Relaxed structures: Pm-3m NiAl(110) on Im-3m W(110)

2 cells of NiAl(110) on 3 of W(110), with [001] along [1-1-1]; the film is strained by −4.3% and −4.3% in the plane and +2.5% along its normal. The learned potential PET-MAD placed the film on the substrate, for up to three pairs of terminations. DFT then relaxed up to 6 Å on each side of the interface, with the rest of the substrate held and the rest of the film rigid, and the same atoms of each slab alone.

The strained slab of Pm-3m NiAl(110) alone (12 Al and 12 Ni atoms), relaxed in r2SCAN+rVV10:
24
Lattice="2.7356 0 0 0 7.7376 0 0 0 24" pbc="T T F"
Al 0.458 2.583 6.65
Al 0.458 6.452 6.65
Ni 1.826 0.648 6.946
Ni 1.826 4.517 6.946
Al 0.458 0.648 8.896
Ni 1.826 2.583 8.888
Al 0.458 4.517 8.895
Ni 1.826 6.451 8.888
Ni 1.826 0.648 10.938
Ni 1.826 4.517 10.937
Al 0.458 2.583 10.959
Al 0.458 6.452 10.959
Al 0.458 0.649 13.025
Ni 1.826 2.583 13.034
Al 0.458 4.518 13.025
Ni 1.826 6.452 13.034
Ni 1.825 0.648 15.057
Al 0.458 2.583 15.094
Ni 1.825 4.517 15.057
Al 0.458 6.452 15.094
Ni 1.826 2.585 17.059
Ni 1.826 6.454 17.059
Al 0.458 0.652 17.267
Al 0.458 4.521 17.267
